Relaxed point defects in NaLi2Ge3SeS5 (P-1)

Each is one defect in a periodic cell, named by the atoms that it adds and removes. Nearby atoms may have rearranged, and its site needn't be the most stable one. Unless it was free, the lattice is the bulk crystal's, which may come from another functional.

One S vacancy (Ge18Li12Na6S29Se6, charge +1, atomic moments summing to 0.7 μB), relaxed in r2SCAN:
71
Lattice="-0.5751 -5.5707 -10.0083 -9.9842 -8.0156 0.0146 -10.2679 8.2792 0.0029" pbc="T T T"
Na -7.465 -5.586 -9.969
Na -14.082 -5.427 -9.972
Ge -3.775 -3.701 -9.173
Se -8.421 -2.963 -9.168
S -9.677 -7.479 -9.107
Ge -10.607 -3.691 -9.061
Ge -17.287 -3.403 -8.992
Se -15.068 -2.807 -9.025
Se -11.587 -10.962 -8.896
S -16.448 -7.268 -8.933
S -13.452 0.612 -8.734
Li -12.943 -8.71 -8.588
Ge -10.892 -5.887 -8.05
Ge -4.178 -5.81 -7.985
Ge -17.597 -5.565 -7.952
Li -8.998 -0.622 -8.017
S -5.093 -2.411 -7.865
Li -15.873 -0.471 -7.885
S -12.929 -6.484 -7.602
S -11.78 -2.456 -7.563
S -9.675 1.868 -7.591
S -8.194 -10.419 -7.533
S -6.263 -6.11 -7.432
Li -7.28 -3.643 -6.918
Li -10.874 3.927 -6.791
Li -14.3 -3.4 -6.536
S -2.901 -5.377 -6.185
S -9.81 -5.339 -6.112
Ge -3.756 -3.216 -6.108
S -16.58 -5.009 -5.976
Ge -11.127 -3.527 -5.656
S -7.973 -1.354 -5.662
Ge -17.953 -3.206 -5.575
S -14.823 -1.074 -5.558
Na -12.234 -6.738 -4.984
Na -8.823 1.427 -5.016
Na -5.202 -6.569 -4.908
S -12.879 -4.055 -4.477
Ge -9.712 -1.93 -4.501
S -9.807 4.325 -4.533
Ge -16.528 -1.671 -4.353
S -5.253 -3.566 -4.324
S -11.073 -0.142 -4.02
Ge -3.307 -2.332 -3.909
S -4.355 -0.265 -3.769
S -17.867 0.103 -3.839
Li -13.412 -1.568 -3.44
Li -6.676 -1.51 -3.336
Li -20.113 -1.538 -3.044
S -9.041 -2.984 -2.581
S -11.071 -7.419 -2.528
S -15.832 -2.765 -2.462
S -7.918 0.93 -2.486
S -14.657 1.087 -2.369
Li -11.94 -4.749 -2.209
Ge -9.972 0.369 -2.073
S -12.619 5.029 -1.998
Ge -3.146 0.204 -1.929
Ge -16.722 0.602 -1.926
Li -8.548 3.298 -1.749
Li -14.732 3.484 -1.641
S -4.146 2.082 -1.19
Se -12.462 -2.438 -1.058
Ge -10.24 -1.803 -1.06
S -11.13 2.033 -1.049
S -7.611 -6.011 -0.932
Ge -17.007 -1.583 -0.911
Se -5.805 -2.532 -0.837
Se -9.198 5.691 -0.809
Ge -3.606 -1.892 -0.723
Na -9.801 -7.844 -0.057

One S vacancy (Ge18Li12Na6S29Se6, charge -1, atomic moments summing to 0.6 μB), relaxed in r2SCAN:
71
Lattice="-0.5751 -5.5707 -10.0083 -9.9842 -8.0156 0.0146 -10.2679 8.2792 0.0029" pbc="T T T"
Na -10.888 2.667 -9.996
Na -14.254 -5.577 -9.937
Na -7.429 -5.531 -9.915
Ge -10.618 -3.407 -9.324
Se -15.088 -2.85 -9.093
Se -8.323 -2.885 -9.072
Se -11.627 -11.013 -9.017
S -16.46 -7.369 -9.026
S -9.787 -7.389 -8.997
Ge -3.835 -3.67 -8.998
Ge -17.286 -3.529 -9.035
S -13.234 0.744 -9.01
Li -12.149 -8.476 -8.333
Ge -10.83 -5.545 -8.107
Ge -4.118 -5.858 -7.991
Ge -17.628 -5.711 -8.01
Li -15.684 -0.579 -7.898
Li -9.251 -0.766 -7.806
S -6.148 -6.455 -7.551
S -12.887 -6.12 -7.58
S -9.689 1.758 -7.606
S -5.079 -2.521 -7.481
S -18.475 -2.301 -7.54
S -11.669 -2.307 -7.495
Li -14.001 -3.719 -6.715
Li -0.754 -3.686 -6.586
Li -7.475 -3.639 -6.584
S -2.999 -5.317 -6.055
S -16.509 -5.177 -6.086
S -9.693 -5.169 -6.126
Ge -4.392 -3.556 -5.562
Ge -17.875 -3.399 -5.618
Ge -11.035 -3.41 -5.602
S -7.981 -1.243 -5.578
S -11.249 -9.369 -5.547
S -14.731 -1.234 -5.543
Na -11.967 -6.693 -5.036
Na -15.532 1.447 -4.973
Na -8.829 1.393 -4.966
S -9.619 4.043 -4.478
S -6.107 -4.172 -4.394
S -12.752 -4.033 -4.404
Ge -2.996 -1.939 -4.404
Ge -16.477 -1.832 -4.412
Ge -9.706 -1.815 -4.376
S -17.85 -0.054 -3.933
S -11.091 -0.086 -3.921
S -4.343 -0.146 -3.92
Li -20.142 -1.668 -3.405
Li -13.254 -1.673 -3.427
Li -6.771 -1.475 -3.237
S -2.348 -3.02 -2.481
S -15.883 -2.916 -2.465
S -9.07 -2.858 -2.456
S -11.163 -7.102 -2.393
S -7.928 0.896 -2.391
S -14.699 1.015 -2.385
Li -5.15 -4.805 -2.05
Li -11.671 -4.638 -2.085
Ge -3.23 0.373 -1.983
Ge -16.756 0.479 -1.991
Ge -10.101 0.748 -1.899
Li -7.943 3.323 -1.739
S -7.613 -6.097 -0.997
Ge -3.551 -1.813 -0.973
Ge -17.086 -1.689 -0.957
Ge -10.282 -1.556 -1.012
S -4.404 2.021 -0.959
Se -9.275 5.61 -0.963
Se -5.74 -2.489 -0.932
Se -12.445 -2.42 -0.928

One interstitial Li atom (Ge18Li13Na6S30Se6, charge +1), relaxed in r2SCAN:
73
Lattice="-0.5751 -5.5707 -10.0083 -9.9842 -8.0156 0.0146 -10.2679 8.2792 0.0029" pbc="T T T"
Na -7.299 -5.555 -9.978
Se -15.031 -2.821 -9.068
Se -11.545 -11.099 -9.021
S -9.677 -7.463 -8.974
Ge -3.772 -3.751 -9.017
Ge -10.52 -3.631 -8.981
Ge -17.208 -3.515 -9.033
Se -8.319 -2.994 -9.026
S -13.181 0.713 -9.007
S -16.457 -7.414 -8.927
Li -13.309 -8.566 -8.395
Ge -4.085 -5.927 -7.996
Ge -10.872 -5.799 -7.958
Ge -17.549 -5.669 -7.964
Li -8.883 -0.676 -7.934
Li -15.9 -0.629 -7.854
Li -10.331 -9.469 -7.569
S -6.142 -6.417 -7.558
S -9.629 1.782 -7.581
S -12.947 -6.287 -7.547
S -4.937 -2.491 -7.524
S -11.734 -2.432 -7.481
S -18.324 -2.271 -7.461
Li -10.877 3.783 -6.651
Li -7.429 -3.722 -6.575
Li -14.163 -3.618 -6.611
S -2.956 -5.399 -6.068
S -9.765 -5.297 -6.021
S -16.44 -5.168 -6.029
Ge -4.235 -3.554 -5.595
Ge -11.109 -3.498 -5.554
S -7.971 -1.344 -5.555
S -14.766 -1.22 -5.571
Ge -17.823 -3.421 -5.507
S -11.04 -9.262 -5.328
Na -8.726 1.313 -4.976
Na -15.559 1.453 -4.967
Na -12.074 -6.701 -4.943
S -5.958 -4.119 -4.414
S -12.845 -4.05 -4.379
Ge -2.86 -1.966 -4.383
Ge -9.701 -1.922 -4.38
S -9.598 3.959 -4.434
Ge -16.447 -1.81 -4.337
S -4.301 -0.247 -3.916
S -11.056 -0.141 -3.888
S -17.824 -0.054 -3.846
Li -6.558 -1.766 -3.363
Li -13.402 -1.619 -3.38
Li -20.051 -1.659 -3.266
S -2.322 -3.09 -2.46
S -9.081 -3.015 -2.456
S -11.147 -7.139 -2.354
S -15.756 -2.872 -2.433
S -7.873 0.883 -2.39
S -14.633 1.013 -2.41
Li -4.871 -4.79 -2.067
Li -11.85 -4.754 -2.033
Ge -3.2 0.297 -1.967
Ge -9.929 0.375 -1.96
Ge -16.679 0.488 -1.936
Li -8.568 3.274 -1.93
S -4.336 2.002 -0.969
S -11.055 2.081 -0.968
S -7.569 -6.11 -0.95
Se -5.714 -2.567 -0.903
Se -12.478 -2.444 -0.913
Ge -3.528 -1.879 -0.949
Ge -10.261 -1.804 -0.949
Ge -16.987 -1.698 -0.924
Se -9.182 5.599 -0.895
Na -13.388 0.24 -0.022
Na -10.239 8.178 -0.029

One interstitial Ge atom (Ge19Li12Na6S30Se6, charge +2), relaxed in r2SCAN:
73
Lattice="-0.5751 -5.5707 -10.0083 -9.9842 -8.0156 0.0146 -10.2679 8.2792 0.0029" pbc="T T T"
Na -10.922 2.655 -9.971
Se -15.149 -2.676 -9.157
Se -11.558 -10.994 -9.122
Ge -3.781 -3.614 -9.11
Se -8.512 -2.835 -9.08
S -13.303 0.791 -9.082
S -9.711 -7.365 -8.993
S -16.512 -7.323 -8.999
Ge -10.682 -3.555 -9.031
Ge -17.368 -3.469 -9.024
Li -5.876 -8.569 -8.374
Ge -4.152 -5.779 -8.087
Li -12.388 -8.802 -7.962
Ge -17.674 -5.655 -8.02
Ge -10.878 -5.728 -7.976
Li -9.014 -0.499 -8.037
S -6.221 -6.246 -7.645
S -4.984 -2.365 -7.629
S -9.744 1.887 -7.586
S -12.912 -6.346 -7.467
S -18.5 -2.238 -7.503
S -11.893 -2.373 -7.418
Ge -14.233 -3.275 -6.825
Li -0.747 -3.82 -6.676
Li -7.516 -3.542 -6.667
S -3.046 -5.25 -6.146
S -9.68 -5.128 -6.115
S -16.608 -5.151 -6.049
S -11.208 -9.435 -5.664
Ge -4.4 -3.453 -5.704
Ge -17.923 -3.316 -5.559
S -14.732 -1.164 -5.612
S -8.105 -1.203 -5.607
Ge -11.12 -3.468 -5.493
Li -14.16 -5.792 -5.419
Na -5.347 -6.681 -5.064
Na -8.967 1.436 -4.99
Na -11.456 -6.846 -4.947
S -6.122 -4.02 -4.511
Ge -2.986 -1.893 -4.518
Ge -16.487 -1.76 -4.386
Ge -9.785 -1.796 -4.374
S -9.643 4.109 -4.403
S -12.75 -4.173 -4.233
S -17.799 0.045 -3.956
S -4.28 -0.031 -4.036
S -11.197 -0.071 -3.887
Li -6.75 -1.673 -3.431
Li -20.196 -1.531 -3.337
Li -13.413 -1.551 -3.202
S -2.439 -2.991 -2.576
S -9.109 -2.868 -2.472
S -15.789 -2.777 -2.484
S -14.661 1.135 -2.454
S -11.083 -7.225 -2.359
S -8.01 1.023 -2.442
Li -4.94 -4.599 -2.346
Ge -3.205 0.405 -2.052
Ge -10.049 0.477 -1.971
Ge -16.706 0.59 -2.001
Li -8.609 3.413 -1.982
Li -11.663 -4.77 -1.804
S -4.307 2.133 -1.094
S -7.61 -6.024 -0.995
Se -5.787 -2.467 -0.998
Ge -3.597 -1.762 -1.048
Ge -17.051 -1.59 -0.991
S -11.248 2.146 -0.972
Se -9.244 5.732 -0.954
Ge -10.318 -1.693 -0.936
Se -12.494 -2.401 -0.84
Na -6.813 0.169 -0.05
Na -13.523 0.179 0.003

One interstitial Ge atom (Ge19Li12Na6S30Se6, charge +4), loosely relaxed in r2SCAN:
73
Lattice="-0.5751 -5.5707 -10.0083 -9.9842 -8.0156 0.0146 -10.2679 8.2792 0.0029" pbc="T T T"
Se -11.986 -10.264 -9.648
Ge -17.229 -3.533 -9.171
Ge -4.014 -3.504 -9.234
Se -14.904 -3.051 -9.22
S -16.464 -7.311 -9.09
Se -8.399 -2.83 -9.123
S -13.124 0.861 -9.111
Ge -10.568 -3.519 -8.978
S -9.663 -7.382 -8.903
Ge -3.955 -5.719 -8.147
Ge -17.643 -5.645 -8.103
Li -9.228 -0.577 -8.067
Li -5.823 -8.587 -8.03
Ge -10.826 -5.674 -7.926
Li -11.828 -8.501 -7.724
S -6.029 -6.122 -7.681
S -18.232 -2.187 -7.668
S -9.719 1.922 -7.637
S -5.093 -2.442 -7.547
S -11.739 -2.307 -7.463
S -12.879 -6.185 -7.435
Li -7.423 -3.702 -6.683
Na -15.177 -7.719 -6.589
Li -14.003 -3.686 -6.65
Li -10.84 4.372 -6.412
S -2.841 -5.176 -6.243
S -16.448 -5.136 -6.208
S -9.665 -5.16 -6.036
S -14.673 -1.176 -5.809
Ge -4.303 -3.518 -5.653
Ge -17.735 -3.307 -5.692
S -11.135 -9.413 -5.579
Ge -11.048 -3.396 -5.566
S -7.938 -1.239 -5.509
Na -15.346 1.498 -5.165
Na -8.836 1.426 -5.022
Na -11.872 -6.699 -4.909
S -5.984 -4.184 -4.458
Ge -16.342 -1.716 -4.537
S -9.43 4.116 -4.47
Ge -2.913 -1.958 -4.441
Ge -9.687 -1.811 -4.367
S -12.736 -3.983 -4.327
S -17.66 0.099 -4.052
S -4.339 -0.23 -3.969
S -11.166 -0.114 -3.89
Li -13.404 -1.622 -3.662
Li -6.56 -1.927 -3.376
Li -20.024 -1.611 -3.448
S -15.718 -2.797 -2.604
S -2.358 -3.035 -2.517
S -14.506 1.032 -2.519
Li -11.333 -4.678 -2.369
S -9.192 -2.965 -2.401
S -8.047 0.988 -2.387
S -11.202 -7.149 -2.319
Li -4.921 -4.668 -2.221
Li -8.183 3.495 -2.214
Ge -16.657 0.536 -2.08
Ge -3.302 0.374 -2.007
Ge -10.091 0.487 -1.987
S -7.433 -5.978 -1.149
Ge -16.979 -1.651 -1.089
S -4.641 1.997 -1.121
Ge -3.554 -1.82 -1.002
Se -9.163 5.655 -1.05
Ge -10.213 -1.675 -0.857
S -11.327 2.096 -0.931
Se -5.705 -2.613 -0.813
Se -12.392 -2.593 -0.458
Ge -13.377 0.559 -0.423
Na -10.283 8.097 -0.102
Na -6.776 0.091 -0.047

One interstitial Ge atom (Ge19Li12Na6S30Se6, charge -2), relaxed in r2SCAN:
73
Lattice="-0.5751 -5.5707 -10.0083 -9.9842 -8.0156 0.0146 -10.2679 8.2792 0.0029" pbc="T T T"
Na -14.215 -5.572 -9.978
Na -10.83 2.685 -9.968
Na -7.464 -5.56 -9.934
Se -14.965 -2.89 -9.228
S -9.779 -7.3 -9.081
Ge -17.219 -3.326 -9.113
Se -8.396 -2.925 -9.058
S -16.464 -7.23 -8.969
S -13.207 0.777 -8.966
Se -11.534 -11.044 -8.88
Ge -3.753 -3.665 -8.947
Ge -10.68 -3.307 -8.937
Li -12.112 -8.545 -8.376
Ge -10.962 -5.624 -8.12
Li -8.799 -0.496 -8.061
Ge -4.102 -5.846 -7.968
Ge -17.602 -5.472 -8.003
Li -15.858 -0.713 -7.855
S -7.856 -10.05 -7.833
S -6.153 -6.391 -7.57
S -12.947 -6.297 -7.558
S -9.649 1.901 -7.537
S -5.041 -2.532 -7.446
S -11.755 -2.377 -7.155
Li -7.376 -3.759 -6.659
Li -14.229 -3.522 -6.66
Li -11.022 4.18 -6.269
S -9.724 -5.341 -6.208
S -16.55 -4.903 -6.091
S -3.012 -5.356 -6.002
Ge -18.309 -3.245 -5.84
S -7.841 -1.378 -5.63
S -14.832 -1.31 -5.563
Ge -4.392 -3.575 -5.506
S -11.14 -9.547 -5.439
Ge -11 -3.618 -5.442
Na -11.894 -6.839 -5.013
Na -15.555 1.37 -5.009
Na -8.625 1.36 -5.011
Ge -16.68 -1.883 -4.49
Ge -9.524 -2.046 -4.422
Ge -2.974 -1.958 -4.366
S -12.737 -4.208 -4.284
S -6.087 -4.226 -4.346
S -10.947 -0.357 -4.123
S -4.29 -0.133 -3.903
S -17.865 0.035 -3.919
S -9.975 3.568 -3.8
Li -13.446 -1.811 -3.442
Li -6.704 -1.486 -3.238
Li -10.221 6.018 -3.227
Ge -11.583 2.459 -2.55
S -15.906 -2.88 -2.505
S -14.587 1.008 -2.477
S -8.944 -2.961 -2.422
S -2.38 -2.945 -2.399
S -7.8 0.779 -2.449
S -11.128 -7.143 -2.334
Ge -9.998 0.548 -2.185
Ge -16.669 0.543 -2.065
Li -5.057 -4.867 -1.963
Li -11.806 -4.745 -1.992
Ge -3.207 0.385 -1.936
Li -8.323 3.302 -1.9
S -7.477 -5.987 -1.117
Ge -10.251 -1.623 -1.116
Ge -16.989 -1.582 -0.982
Se -5.738 -2.494 -0.913
Se -12.414 -2.449 -0.943
Ge -3.578 -1.771 -0.885
S -4.306 2.105 -0.924
Se -9.152 5.691 -0.804
S -11.373 3.329 -0.357

One interstitial Ge atom (Ge19Li12Na6S30Se6, charge +3, atomic moments summing to 0.7 μB), relaxed in r2SCAN:
73
Lattice="-0.5751 -5.5707 -10.0083 -9.9842 -8.0156 0.0146 -10.2679 8.2792 0.0029" pbc="T T T"
Se -11.58 -10.85 -9.266
S -16.187 -7.058 -9.231
Ge -17.221 -3.418 -9.18
Se -14.922 -2.954 -9.218
Ge -3.76 -3.597 -9.13
Se -8.4 -2.886 -9.078
Ge -10.571 -3.571 -8.98
S -13.144 0.799 -9.044
S -9.82 -7.474 -8.94
Ge -4.023 -5.776 -8.093
Ge -17.537 -5.563 -8.133
Li -5.751 -8.659 -7.977
Li -12.061 -8.649 -8.01
Ge -10.87 -5.727 -7.958
Li -9.325 -0.694 -7.991
S -18.253 -2.086 -7.684
S -9.547 1.797 -7.71
S -6.095 -6.218 -7.628
S -13.017 -6.123 -7.624
S -5.011 -2.499 -7.537
S -11.727 -2.349 -7.455
Li -7.354 -3.839 -6.689
Li -0.742 -3.554 -6.71
Li -14.074 -3.545 -6.615
Na -5.434 0.162 -6.519
S -2.858 -5.251 -6.187
S -16.426 -5.035 -6.201
S -9.783 -5.278 -6.021
Ge -17.793 -3.232 -5.725
S -14.659 -1.168 -5.737
S -11.259 -9.266 -5.65
Ge -4.281 -3.565 -5.625
Ge -11.064 -3.439 -5.542
S -7.902 -1.302 -5.523
Na -15.322 1.479 -5.103
Na -8.858 1.474 -5.068
Na -12.077 -6.642 -4.963
S -9.555 4.209 -4.613
Ge -16.371 -1.701 -4.523
S -5.949 -4.23 -4.402
Ge -9.663 -1.853 -4.38
Ge -2.933 -1.949 -4.443
S -12.763 -3.983 -4.307
S -17.661 0.133 -4.06
S -11.059 -0.088 -3.955
S -4.376 -0.249 -3.908
Li -13.328 -1.58 -3.499
Li -6.533 -2.003 -3.358
Li -20.147 -1.414 -3.416
S -15.809 -2.842 -2.609
S -11.124 -7.22 -2.465
S -2.281 -3.015 -2.524
S -9.192 -2.985 -2.417
S -14.471 0.903 -2.396
S -7.996 1.179 -2.441
Li -8.285 3.654 -2.375
Li -11.468 -4.774 -2.119
Li -4.854 -4.74 -2.124
Ge -16.644 0.551 -2.085
Ge -3.204 0.355 -1.997
Ge -9.985 0.502 -2.027
S -7.4 -5.936 -1.181
Ge -16.988 -1.624 -1.101
S -4.361 2.07 -1.071
Ge -3.479 -1.833 -0.98
Se -9.167 5.686 -0.984
Se -12.558 -2.111 -0.901
Ge -10.258 -1.644 -0.949
S -11.366 1.935 -0.868
Se -5.651 -2.585 -0.824
Na -6.657 0.181 -0.112
Ge -13.425 0.296 -0.135
Na -0.034 -0.023 -0.02

One interstitial Ge atom (Ge19Li12Na6S30Se6, charge +1, atomic moments summing to 0.6 μB), loosely relaxed in r2SCAN:
73
Lattice="-0.5751 -5.5707 -10.0083 -9.9842 -8.0156 0.0146 -10.2679 8.2792 0.0029" pbc="T T T"
Na -10.907 2.657 -9.988
Ge -10.675 -3.277 -9.193
Se -8.363 -2.883 -9.215
Se -11.558 -10.991 -9.119
Ge -3.785 -3.596 -9.111
Se -15.13 -2.656 -9.056
S -13.302 0.803 -9.096
S -9.766 -7.344 -8.991
S -16.535 -7.37 -8.936
Ge -17.335 -3.497 -8.938
Li -5.792 -8.515 -8.46
Li -12.153 -8.631 -8.075
Ge -4.147 -5.762 -8.091
Ge -10.895 -5.522 -8.128
Li -8.926 -0.577 -8.07
Ge -17.678 -5.69 -7.956
S -6.211 -6.257 -7.643
S -5.012 -2.383 -7.631
S -9.77 1.858 -7.618
S -12.898 -6.235 -7.516
S -18.51 -2.301 -7.427
S -12.09 -2.265 -7.127
Li -0.715 -3.819 -6.681
Li -7.532 -3.556 -6.748
Ge -14.242 -3.187 -6.677
S -9.708 -5.061 -6.215
S -3.049 -5.251 -6.142
S -16.698 -5.286 -5.934
S -11.182 -9.425 -5.675
Ge -4.398 -3.444 -5.709
S -8.13 -1.267 -5.655
Li -14.168 -5.694 -5.498
Ge -11.178 -3.487 -5.457
Ge -17.936 -3.389 -5.486
S -14.781 -1.133 -5.458
Na -11.429 -6.813 -5.013
Na -5.395 -6.68 -5.028
Na -9.06 1.367 -5.029
S -6.113 -3.999 -4.504
Ge -2.974 -1.869 -4.545
Ge -9.783 -1.885 -4.386
S -9.683 4.064 -4.356
Ge -16.545 -1.786 -4.293
S -12.73 -4.263 -4.132
S -4.249 0.002 -4.067
S -11.196 -0.17 -3.944
S -17.861 0.021 -3.863
Li -6.82 -1.594 -3.427
Li -20.239 -1.549 -3.306
Li -13.394 -1.653 -3.208
S -2.412 -2.96 -2.597
S -9.086 -2.915 -2.457
S -7.937 0.886 -2.545
S -11.052 -7.235 -2.388
S -15.81 -2.804 -2.406
S -14.715 1.156 -2.394
Li -4.981 -4.619 -2.337
Ge -10.009 0.442 -2.067
Ge -3.181 0.433 -2.08
Li -8.674 3.292 -1.968
Ge -16.741 0.564 -1.918
Li -11.611 -4.746 -1.819
S -11.122 2.202 -1.294
Ge -3.578 -1.732 -1.078
S -4.284 2.147 -1.106
Se -5.76 -2.466 -1.022
Ge -10.296 -1.686 -0.961
S -7.617 -6.041 -0.89
Ge -17.077 -1.63 -0.92
Se -9.269 5.691 -0.931
Se -12.483 -2.379 -0.835
Na -6.896 0.074 -0.052
Na -13.427 0.273 -0.015

One interstitial Ge atom (Ge19Li12Na6S30Se6, charge -1, atomic moments summing to 0.6 μB), loosely relaxed in r2SCAN:
73
Lattice="-0.5751 -5.5707 -10.0083 -9.9842 -8.0156 0.0146 -10.2679 8.2792 0.0029" pbc="T T T"
Na -14.2 -5.517 -9.96
Na -7.457 -5.532 -9.952
Na -10.863 2.676 -9.939
S -9.78 -7.314 -9.121
Se -8.41 -2.919 -9.099
Se -15.027 -2.819 -9.115
Ge -3.806 -3.676 -8.965
Ge -17.241 -3.387 -9.016
Ge -10.683 -3.335 -8.991
S -13.225 0.763 -8.967
Se -11.593 -11.023 -8.932
S -16.448 -7.295 -8.921
Li -12.171 -8.525 -8.444
Ge -10.958 -5.643 -8.148
Ge -4.127 -5.86 -7.976
Ge -17.571 -5.548 -7.963
Li -8.825 -0.542 -8.022
Li -15.991 -0.678 -7.801
S -8.077 -10.341 -7.591
S -12.952 -6.281 -7.581
S -6.178 -6.398 -7.538
S -5.095 -2.544 -7.471
S -9.639 1.918 -7.52
S -11.75 -2.375 -7.221
Li -7.373 -3.791 -6.691
Li -14.15 -3.568 -6.602
Li -11.075 4.336 -6.439
S -9.723 -5.351 -6.244
S -3.019 -5.339 -6.028
S -16.483 -5.046 -6.024
S -7.839 -1.398 -5.666
Ge -18.071 -3.387 -5.554
Ge -10.996 -3.62 -5.502
Ge -4.41 -3.567 -5.535
S -14.801 -1.301 -5.538
S -11.17 -9.508 -5.449
Na -11.923 -6.825 -5.022
Na -8.635 1.269 -5.045
Na -15.516 1.411 -4.972
Ge -9.525 -2.057 -4.464
Ge -16.555 -1.85 -4.353
Ge -3.008 -1.945 -4.393
S -12.732 -4.189 -4.326
S -6.086 -4.21 -4.338
S -10.942 -0.354 -4.183
S -9.831 3.743 -4.052
S -4.328 -0.138 -3.91
S -17.787 0.025 -3.86
Li -13.309 -1.777 -3.469
Li -6.697 -1.515 -3.253
Li -10.308 6.186 -3.22
Ge -11.496 2.504 -2.634
S -8.947 -2.939 -2.452
S -7.797 0.817 -2.488
S -2.441 -2.97 -2.425
S -15.829 -2.877 -2.415
S -14.545 1.069 -2.425
S -11.156 -7.18 -2.338
Ge -9.984 0.551 -2.247
Li -11.844 -4.764 -1.991
Li -5.086 -4.785 -1.967
Ge -16.616 0.563 -1.981
Ge -3.241 0.363 -1.946
Li -8.248 3.328 -1.9
Ge -10.251 -1.606 -1.147
S -7.479 -6.003 -1.022
Se -12.421 -2.405 -0.994
Se -5.777 -2.482 -0.874
Ge -3.604 -1.785 -0.879
Ge -16.965 -1.585 -0.925
S -4.341 2.089 -0.948
Se -9.142 5.706 -0.831
S -11.386 3.288 -0.45

One interstitial Se atom (Ge18Li12Na6S30Se7, charge +2), loosely relaxed in r2SCAN:
73
Lattice="-0.5751 -5.5707 -10.0083 -9.9842 -8.0156 0.0146 -10.2679 8.2792 0.0029" pbc="T T T"
Ge -10.522 -3.509 -9.127
Se -15.189 -2.966 -9.091
Se -8.331 -2.844 -9.139
Se -11.58 -10.946 -9.005
S -16.527 -7.413 -9.019
S -9.741 -7.384 -9.02
Ge -17.428 -3.583 -9.014
Ge -3.787 -3.53 -9.005
S -12.982 0.924 -8.992
Se -5.945 -8.461 -8.389
Ge -10.862 -5.658 -8.059
Ge -17.695 -5.76 -8.009
Ge -3.912 -5.708 -7.989
Li -9.266 -0.614 -8.023
Li -12.068 -8.641 -7.925
S -6.086 -6.308 -7.666
Li -13.906 -1.18 -7.748
S -12.913 -6.245 -7.627
S -11.648 -2.241 -7.583
S -9.786 1.816 -7.611
S -18.681 -2.458 -7.51
S -5.084 -2.487 -7.458
Li -14.234 -4.25 -6.673
Li -0.681 -3.874 -6.635
Li -7.581 -3.421 -6.594
S -16.57 -5.238 -6.078
S -9.766 -5.122 -6.12
S -3.012 -5.287 -5.967
S -8.139 -1.188 -5.674
Ge -17.875 -3.405 -5.609
Ge -11.176 -3.388 -5.632
S -11.207 -9.31 -5.547
Ge -4.376 -3.475 -5.524
S -14.729 -1.016 -5.494
Na -12.011 -6.668 -5.034
Na -8.949 1.433 -5.027
Na -5.365 -6.706 -4.933
S -12.92 -4.009 -4.518
Ge -16.491 -1.763 -4.459
Ge -2.945 -1.878 -4.404
Ge -9.818 -1.798 -4.429
S -9.577 4.067 -4.372
S -6.09 -4.013 -4.312
S -17.877 -0.011 -3.947
S -11.176 -0.04 -3.924
S -4.36 -0.154 -3.837
Li -6.906 -1.285 -3.56
Li -20.064 -1.63 -3.405
Li -13.473 -1.533 -3.303
S -2.285 -2.989 -2.494
S -15.888 -2.857 -2.527
S -9.096 -2.858 -2.524
S -7.938 0.905 -2.489
S -11.149 -6.94 -2.44
S -14.689 0.993 -2.406
Li -11.625 -4.51 -2.283
Li -8.497 3.432 -2.081
Li -5.002 -4.912 -1.973
Ge -16.76 0.492 -2.001
Ge -10.021 0.462 -2.015
Ge -3.183 0.51 -1.993
S -11.09 2.216 -1.068
S -7.609 -6.049 -1.023
Se -12.492 -2.48 -0.959
Ge -17.09 -1.679 -0.983
Ge -10.335 -1.708 -0.982
Ge -3.25 -1.682 -0.963
S -4.446 2.029 -0.91
Se -9.305 5.706 -0.941
Se -5.517 -2.482 -0.71
Na -9.883 -7.873 -0.077
Na -6.769 0.23 -0.073
Na -13.639 -0.024 -0.015

One interstitial Se atom (Ge18Li12Na6S30Se7, charge +4), loosely relaxed in r2SCAN:
73
Lattice="-0.5751 -5.5707 -10.0083 -9.9842 -8.0156 0.0146 -10.2679 8.2792 0.0029" pbc="T T T"
Na -7.235 -5.049 -9.974
Na -10.598 -13.476 -9.937
Se -8.647 -2.234 -9.218
S -16.259 -7.466 -9.101
Ge -17.478 -3.753 -9.139
Se -11.516 -10.91 -9.014
S -9.525 -7.263 -9.016
Ge -10.739 -3.461 -9.017
Ge -3.717 -3.57 -8.941
Se -15.149 -3.154 -8.919
S -12.904 0.933 -8.903
Ge -17.589 -5.93 -8.091
Li -12.373 -8.601 -8.036
Ge -3.97 -5.752 -7.955
Ge -10.705 -5.665 -7.981
S -6.071 -6.29 -7.703
S -18.443 -2.333 -7.695
Li -16.034 -0.504 -7.741
S -9.664 1.632 -7.717
S -12.787 -6.099 -7.576
S -4.999 -2.459 -7.41
S -11.796 -2.323 -7.368
Li -9.684 -0.743 -7.36
Li -0.837 -3.623 -6.581
Li -13.918 -3.759 -6.381
Li -7.303 -3.712 -6.32
S -16.444 -5.2 -6.248
S -9.59 -5.127 -6.083
S -2.955 -5.279 -5.961
Ge -17.823 -3.428 -5.78
S -11.336 -9.275 -5.677
S -14.715 -1.252 -5.697
S -8.01 -1.329 -5.633
Ge -11.045 -3.468 -5.477
Ge -4.308 -3.505 -5.491
Na -15.529 1.419 -5.088
Na -8.81 1.363 -5.063
Na -11.996 -6.676 -4.974
S -9.546 4.076 -4.557
Ge -16.424 -1.89 -4.549
Ge -2.963 -1.836 -4.351
S -12.729 -4.081 -4.272
S -6.054 -4.098 -4.316
Ge -9.66 -1.883 -4.317
S -17.901 -0.204 -4.02
S -11.03 -0.105 -3.921
Li -9.922 -9.741 -3.788
S -4.378 -0.123 -3.793
Li -6.7 -1.601 -3.506
Li -13.327 -1.676 -3.333
Li -7.986 3.383 -2.71
S -15.786 -3.052 -2.644
S -2.058 -2.778 -2.462
S -14.744 0.669 -2.481
S -11.111 -7.106 -2.388
Li -5.383 -5.302 -2.397
S -8.908 -2.872 -2.41
S -7.848 0.967 -2.432
Ge -16.822 0.248 -2.089
Ge -9.929 0.466 -2.005
Li -11.461 -4.686 -1.917
Ge -3.207 0.516 -1.943
S -7.56 -6.2 -1.164
Se -11.317 2.2 -1.077
Ge -16.864 -1.929 -1.003
Se -12.323 -2.478 -0.866
Ge -10.176 -1.682 -0.932
S -4.345 2.142 -0.881
Ge -3.156 -1.636 -0.844
Se -8.95 4.872 -0.803
S -14.137 3.619 -0.684
Se -5.204 -2.869 -0.504
Na -13.458 -0.056 -0.054
